Relaxed crystal structures

CuAl3As2Se2 (P-4m2), relaxed in r2SCAN:
{"group": "P-4m2", "cell": {"a": 3.972, "c": 11.271}, "sites": [["Cu", "1a", 0, 0, 0], ["Al", "1d", 0, 0, 0.5], ["Al", "2f", 0.5, 0.5, 0.2469], ["As", "2g", 0, 0.5, 0.3728], ["Se", "2g", 0, 0.5, 0.8779]]}

Al2CS (P-3m1), relaxed in r2SCAN:
{"group": "P-3m1", "cell": {"a": 3.498, "c": 11.983}, "sites": [["Al", "2d", "1/3", "2/3", 0.0741], ["Al", "2d", "1/3", "2/3", 0.7379], ["C", "2d", "1/3", "2/3", 0.8983], ["S", "2d", "1/3", "2/3", 0.3519]]}
